Relaxed surfaces of Fe8Al2Si (C2/m)

Miller indices refer to the conventional cell with roughly a = 11.9 Å, b = 4.0 Å, c = 6.1 Å, beta = 118.6°. A slab's termination, or an adsorbate's site, needn't be the most stable one. Unless it was free, the lattice is the bulk crystal's, which may come from another functional.

A (51-1) slab (12 Al, 48 Fe and 6 Si atoms, net moment 120.7 μB), relaxed in r2SCAN:
66
Lattice="7.3604 0 0 -0.5352 8.7196 0 0 0 24.6088" pbc="T T F"
Al 2.215 8.392 6.891
Fe 6.582 2.804 7.097
Al 5.137 7.538 7.072
Fe 0.191 0.491 7.233
Fe 4.76 1.213 7.186
Si 4.002 3.605 7.174
Fe 2.128 2.062 7.258
Fe 1.207 4.336 7.283
Fe 5.847 5.141 7.252
Fe 3.105 5.963 7.257
Fe 0.357 6.725 7.348
Fe 3.562 7.641 9.109
Fe 5.97 0.568 9.175
Al 0.551 2.184 9.193
Fe 5.305 3.005 9.238
Fe 2.564 3.721 9.199
Fe -0.183 4.603 9.197
Fe 4.369 5.344 9.184
Fe 0.846 8.441 9.164
Al 3.386 1.306 9.333
Si 1.74 6.068 9.324
Fe 6.297 6.942 9.326
Si 7.345 0.053 11.235
Al 5.693 4.835 11.203
Fe 2.165 7.966 11.159
Fe 1.896 1.556 11.316
Fe 6.498 2.403 11.284
Fe 3.763 3.171 11.292
Al 1.157 3.97 11.338
Fe 3.087 5.611 11.316
Fe 0.303 6.426 11.272
Fe 4.936 7.226 11.288
Fe 4.689 0.803 11.36
Fe 0.44 1.885 13.248
Fe 5.992 0.285 13.325
Fe 3.233 1.132 13.293
Fe 7.019 4.181 13.321
Fe 4.291 4.981 13.337
Fe 1.507 5.797 13.292
Al 3.437 7.438 13.271
Fe 0.831 8.237 13.316
Si 5.145 2.635 13.374
Al 6.261 6.573 13.406
Fe 2.429 3.442 13.45
Al 1.743 1.382 15.275
Fe 5.657 4.466 15.282
Si 2.854 5.339 15.285
Al 4.578 0.504 15.416
Fe 6.519 2.121 15.434
Fe 3.748 2.967 15.445
Fe 0.225 6.063 15.425
Fe 4.777 6.805 15.411
Fe 2.03 7.687 15.41
Fe 6.649 8.403 15.371
Fe 1.032 3.766 15.5
Fe 4.237 4.683 17.261
Fe 3.387 7.071 17.326
Fe 3.001 0.626 17.351
Fe 0.369 1.475 17.422
Fe 4.938 2.197 17.376
Fe 1.489 5.445 17.352
Fe 6.108 6.267 17.356
Si 0.592 7.803 17.434
Al 6.817 3.87 17.536
Fe 5.372 8.603 17.512
Al 2.379 3.016 17.718

A (112) slab (12 Al, 48 Fe and 6 Si atoms, net moment 121.6 μB), relaxed in r2SCAN:
66
Lattice="6.3118 0 0 0.1009 10.1701 0 0 0 24.5023" pbc="T T F"
Al 1.555 6.835 6.979
Fe 6.151 8.743 7.029
Al 2.262 9.797 7.027
Fe 0.452 1.523 7.053
Si 5 3.238 7.117
Fe 3.301 5.003 7.141
Fe 3.908 7.861 7.143
Fe 4.554 0.533 7.184
Fe 0.989 4.2 7.169
Fe 5.507 6.009 7.195
Fe 2.712 2.335 7.267
Fe 5.446 4.667 9.13
Fe 6.029 7.455 9.101
Fe 4.224 9.227 9.132
Al 0.239 10.148 9.123
Fe 2.537 0.918 9.203
Fe 4.758 1.839 9.153
Al 0.887 2.793 9.245
Fe 3.203 3.768 9.205
Fe 1.381 5.533 9.228
Si 3.706 6.455 9.181
Fe 2.004 8.288 9.156
Fe 4.614 0.501 11.183
Fe 2.786 2.293 11.217
Al 5.112 3.229 11.208
Fe 3.464 5.112 11.212
Al 5.898 6.056 11.231
Fe 1.915 6.998 11.214
Fe 4.146 7.927 11.172
Si 2.405 9.722 11.205
Fe 0.556 1.35 11.276
Fe 1.243 4.181 11.284
Fe 0.096 8.772 11.257
Fe 2.759 1.007 13.226
Fe 3.32 3.755 13.245
Fe 2.174 8.346 13.218
Fe 0.53 0.064 13.285
Fe 5.014 1.856 13.319
Si 1.012 2.804 13.298
Fe 5.582 4.599 13.331
Fe 1.501 5.529 13.288
Al 3.83 6.471 13.271
Fe 6.264 7.415 13.29
Al 4.616 9.298 13.294
Fe 4.869 0.518 15.349
Fe 0.778 1.438 15.299
Fe 1.412 4.239 15.346
Si 6.023 6.072 15.321
Fe 2.035 6.994 15.275
Fe 0.214 8.759 15.297
Al 2.53 9.734 15.258
Al 3.177 2.379 15.38
Fe 5.504 3.3 15.37
Fe 3.699 5.072 15.401
Fe 4.282 7.86 15.372
Fe 0.604 0.021 17.235
Fe 5.073 1.823 17.318
Fe 4.222 6.517 17.307
Fe 2.427 8.327 17.333
Fe 2.864 0.833 17.45
Fe 5.821 4.666 17.359
Fe 0.116 7.524 17.361
Si 4.728 9.288 17.385
Al 1.155 2.729 17.475
Fe 3.578 3.784 17.473
Al 1.861 5.692 17.523

A (010) slab (12 Al, 48 Fe and 6 Si atoms, net moment 121.8 μB), relaxed in r2SCAN:
66
Lattice="6.1443 0 0 0.5916 10.5878 0 0 0 24.2711" pbc="T T F"
Fe 2.265 0.916 6.989
Al 0.696 3.02 6.986
Fe 3.089 3.791 7.042
Fe 3.647 6.797 7.042
Al 6.04 7.568 6.986
Fe 4.471 9.672 6.989
Si 0 0 7.173
Fe 4.555 1.846 7.163
Fe 5.202 4.933 7.171
Fe 1.534 5.654 7.171
Fe 2.181 8.742 7.163
Si 3.368 5.294 9.046
Fe 4.275 0.366 9.085
Fe 0.287 1.479 9.105
Al 2.683 2.311 9.075
Fe 4.988 3.391 9.106
Fe 1.097 4.372 9.106
Fe 5.639 6.216 9.106
Fe 1.748 7.197 9.106
Al 4.053 8.277 9.075
Fe 6.449 9.109 9.105
Fe 2.461 10.222 9.085
Si 0 0 11.127
Fe 2.278 0.912 11.119
Fe 4.51 1.904 11.127
Al 0.67 2.964 11.134
Fe 3.077 3.849 11.097
Fe 5.232 4.909 11.131
Fe 1.504 5.679 11.131
Fe 3.659 6.739 11.097
Al 6.066 7.624 11.134
Fe 2.226 8.683 11.127
Fe 4.458 9.675 11.119
Fe 4.281 0.385 13.14
Al 2.698 2.33 13.137
Fe 5.002 3.39 13.144
Si 3.368 5.294 13.144
Fe 1.734 7.198 13.144
Al 4.038 8.258 13.137
Fe 2.455 10.203 13.14
Fe 0.291 1.445 13.174
Fe 1.09 4.382 13.152
Fe 5.646 6.206 13.152
Fe 6.445 9.143 13.174
Si 0 0 15.225
Fe 2.271 0.922 15.165
Fe 4.524 1.903 15.165
Al 0.685 2.983 15.196
Fe 3.081 3.815 15.166
Fe 5.237 4.928 15.186
Fe 1.499 5.66 15.186
Fe 3.655 6.773 15.166
Al 6.051 7.605 15.196
Fe 2.212 8.685 15.165
Fe 4.465 9.666 15.165
Fe 4.31 0.361 17.1
Fe 4.958 3.448 17.108
Si 3.368 5.294 17.098
Fe 1.778 7.14 17.108
Fe 2.426 10.227 17.1
Fe 0.279 1.503 17.229
Fe 6.457 9.085 17.229
Al 2.672 2.274 17.285
Fe 1.103 4.378 17.282
Fe 5.633 6.21 17.282
Al 4.064 8.314 17.285

A (40-3) slab (12 Al, 48 Fe and 6 Si atoms, net moment 121.6 μB), relaxed in r2SCAN:
66
Lattice="4.0524 0 0 2.0262 16.3678 0 0 0 24.2514" pbc="T T F"
Fe 4.052 3.088 7.039
Fe 2.026 10.311 7.031
Al 2.026 1.487 7.054
Fe 4.052 5.893 7.162
Al 2.026 7.453 7.151
Fe 4.052 8.936 7.205
Fe 4.052 14.94 7.222
Fe 4.052 0.007 7.342
Si 2.026 4.485 7.257
Fe 4.052 11.821 7.274
Fe 2.026 13.412 7.25
Fe 4.052 4.395 9.03
Fe 4.052 7.403 9.047
Fe 4.052 13.411 9.034
Fe 2.026 0.017 9.142
Fe 4.052 10.335 9.133
Al 2.026 11.777 9.119
Al 4.052 1.619 9.242
Fe 2.026 3.037 9.195
Fe 2.026 5.922 9.222
Fe 2.026 8.982 9.185
Si 2.026 14.9 9.224
Fe 2.026 7.452 11.044
Fe 4.052 14.813 11.032
Fe 2.026 1.527 11.097
Fe 2.026 4.42 11.121
Al 4.052 5.882 11.076
Si 4.052 8.889 11.112
Fe 2.026 13.447 11.146
Fe 4.052 3.074 11.242
Fe 2.026 10.37 11.181
Al 4.052 11.97 11.187
Fe 2.026 16.364 11.201
Fe 2.026 8.834 13.01
Fe 4.052 1.539 13.07
Si 2.026 3.02 13.14
Fe 4.052 7.488 13.131
Fe 2.026 11.912 13.05
Fe 2.026 14.83 13.106
Al 4.052 16.307 13.065
Fe 4.052 4.457 13.207
Al 2.026 6.027 13.176
Fe 4.052 10.382 13.155
Fe 4.052 13.463 13.219
Fe 4.052 5.986 15.03
Al 2.026 10.289 15.009
Si 2.026 13.377 15.027
Al 4.052 0.131 15.133
Fe 2.026 1.573 15.118
Fe 4.052 2.927 15.067
Fe 4.052 8.872 15.056
Fe 4.052 11.892 15.109
Fe 2.026 4.506 15.204
Fe 2.026 7.514 15.222
Fe 4.052 14.866 15.217
Fe 2.026 11.902 16.909
Fe 2.026 0.087 16.977
Fe 2.026 2.973 17.046
Si 4.052 7.423 16.994
Fe 4.052 13.337 17.03
Fe 2.026 14.865 17.001
Al 4.052 4.456 17.1
Fe 2.026 6.016 17.09
Fe 4.052 1.597 17.22
Fe 2.026 8.821 17.213
Al 4.052 10.422 17.198

A (20-1) slab (8 Al, 32 Fe and 4 Si atoms, net moment 80.6 μB), relaxed in r2SCAN:
44
Lattice="4.0524 0 0 0 12.5489 0 0 0 24.5082" pbc="T T F"
Si 0 0.068 7.338
Fe 2.026 1.432 7.562
Fe 0 7.635 7.787
Al 2.026 9.162 8.041
Al 0 2.852 8.075
Fe 2.026 4.229 8.478
Fe 0 10.485 8.491
Fe 2.026 11.864 8.736
Fe 0 5.492 8.916
Fe 2.026 6.94 9.378
Fe 0 0.743 9.581
Fe 2.026 2.196 9.821
Fe 0 8.511 9.904
Fe 2.026 9.941 10.436
Fe 0 3.615 10.503
Fe 2.026 4.957 10.788
Fe 0 11.232 10.79
Al 2.026 0.113 11.224
Al 0 6.364 11.276
Fe 2.026 7.887 11.662
Fe 0 1.601 11.799
Si 2.026 2.966 12.225
Si 0 9.261 12.283
Fe 2.026 10.626 12.709
Fe 0 4.34 12.847
Al 2.026 5.863 13.232
Al 0 12.114 13.284
Fe 2.026 0.995 13.718
Fe 0 7.27 13.721
Fe 2.026 8.612 14.006
Fe 0 2.286 14.072
Fe 2.026 3.716 14.604
Fe 0 10.031 14.687
Fe 2.026 11.484 14.927
Fe 0 5.287 15.13
Fe 2.026 6.735 15.593
Fe 0 0.363 15.773
Fe 2.026 1.742 16.017
Fe 0 7.998 16.03
Al 2.026 9.375 16.434
Al 0 3.065 16.468
Fe 2.026 4.592 16.722
Fe 0 10.795 16.947
Si 2.026 12.159 17.171

A (10-1) slab (8 Al, 32 Fe and 4 Si atoms, net moment 81.4 μB), relaxed in r2SCAN:
44
Lattice="4.0524 0 0 0 10.6043 0 0 0 26.0172" pbc="T T F"
Fe 0 1.96 7.166
Fe 2.026 0.508 7.311
Fe 0 9.826 7.646
Al 2.026 8.379 7.877
Fe 0 6.898 8.196
Fe 0 4.17 8.531
Si 2.026 5.556 8.507
Al 2.026 2.575 8.808
Fe 0 1.06 9.263
Fe 2.026 10.274 9.588
Fe 0 8.737 9.768
Fe 2.026 7.297 10.203
Fe 0 5.76 10.314
Fe 2.026 4.416 10.633
Al 0 3.01 10.937
Fe 2.026 1.473 11.181
Si 0 0.002 11.474
Fe 2.026 9.162 11.701
Al 0 7.601 12.007
Fe 2.026 6.137 12.32
Fe 0 4.811 12.685
Fe 2.026 3.296 12.808
Fe 0 1.835 13.21
Fe 2.026 0.32 13.332
Fe 0 9.598 13.697
Al 2.026 8.134 14.01
Fe 0 6.573 14.316
Si 2.026 5.129 14.543
Fe 0 3.658 14.836
Al 2.026 2.121 15.08
Fe 0 0.715 15.384
Fe 2.026 9.975 15.704
Fe 0 8.438 15.814
Fe 2.026 6.998 16.249
Fe 0 5.461 16.43
Fe 2.026 4.071 16.754
Al 0 2.556 17.209
Fe 2.026 0.961 17.486
Si 0 10.179 17.51
Fe 2.026 8.837 17.821
Al 0 7.356 18.141
Fe 2.026 5.909 18.371
Fe 0 4.623 18.706
Fe 2.026 3.171 18.851

A (31-1) slab (16 Al, 64 Fe and 8 Si atoms, net moment 162.5 μB), relaxed in r2SCAN:
88
Lattice="7.3604 0 0 3.3919 12.7433 0 0 0 25.3828" pbc="T T F"
Si 3.477 12.603 7.331
Fe 4.493 5.516 7.519
Fe 6.111 11.91 7.479
Fe 8.808 11.327 7.692
Fe 7.188 4.96 7.762
Fe 4.31 10.443 7.883
Fe 2.61 4.043 8.046
Al 3.457 1.646 8.307
Al 7.882 2.551 8.257
Fe 5.323 3.362 8.261
Al 9.59 8.994 8.306
Fe 6.974 9.74 8.255
Al 5.068 8.041 8.37
Fe 5.999 0.998 8.872
Fe 7.715 7.373 8.916
Fe 3.005 6.685 9.048
Fe 1.458 0.339 9.147
Fe 5.821 5.904 9.398
Fe 7.494 12.259 9.383
Fe 8.627 5.151 9.642
Fe 10.344 11.506 9.595
Si 3.905 4.566 10.004
Si 5.56 10.894 9.995
Fe 8.352 10.112 10.244
Fe 2.07 2.965 10.288
Fe 6.68 3.728 10.252
Fe 3.713 9.354 10.396
Fe 4.775 2.26 10.543
Fe 6.464 8.612 10.568
Fe 7.545 1.476 10.87
Fe 9.232 7.841 10.892
Al 2.797 0.76 11.227
Al 4.465 7.12 11.205
Al 8.986 12.676 11.349
Al 7.288 6.294 11.382
Fe 2.538 5.571 11.744
Fe 4.242 11.947 11.736
Fe 5.322 4.804 11.936
Fe 7.022 11.184 11.948
Fe 8.055 4.039 12.208
Fe 9.765 10.408 12.179
Fe 3.471 3.307 12.335
Fe 5.184 9.675 12.367
Si 6.16 2.597 12.682
Si 7.853 8.988 12.701
Fe 1.468 1.91 13.016
Fe 3.182 8.278 13.048
Fe 4.247 1.176 13.204
Fe 5.958 7.546 13.175
Fe 6.99 0.401 13.435
Fe 8.69 6.78 13.447
Fe 4.115 6.014 13.639
Fe 5.802 12.381 13.647
Al 6.725 5.291 14.001
Al 8.419 11.652 14.034
Al 2.188 4.465 14.178
Al 3.855 10.825 14.155
Fe 4.78 3.744 14.491
Fe 6.467 10.109 14.513
Fe 7.548 2.972 14.815
Fe 9.238 9.325 14.839
Fe 2.94 2.231 14.987
Fe 5.661 1.472 15.138
Fe 7.332 7.857 15.131
Fe 4.582 8.62 15.095
Si 1.092 0.691 15.388
Si 2.747 7.019 15.379
Fe 5.385 6.433 15.741
Fe 3.668 0.079 15.788
Fe 8.191 5.681 15.984
Fe 9.911 12.069 16
Fe 5.194 11.246 16.236
Fe 3.647 4.9 16.335
Fe 6.298 4.212 16.466
Fe 8.013 10.587 16.51
Al 1.584 3.544 17.013
Fe 7.039 1.844 17.128
Al 4.422 2.591 17.077
Fe 8.689 8.222 17.122
Al 6.13 9.033 17.126
Al 3.195 9.939 17.076
Fe 4.042 7.542 17.337
Fe 2.342 1.142 17.5
Fe 6.824 6.624 17.621
Fe 5.204 0.258 17.691
Fe 2.159 6.069 17.863
Fe 3.934 12.418 17.904
Si 6.568 11.725 18.052
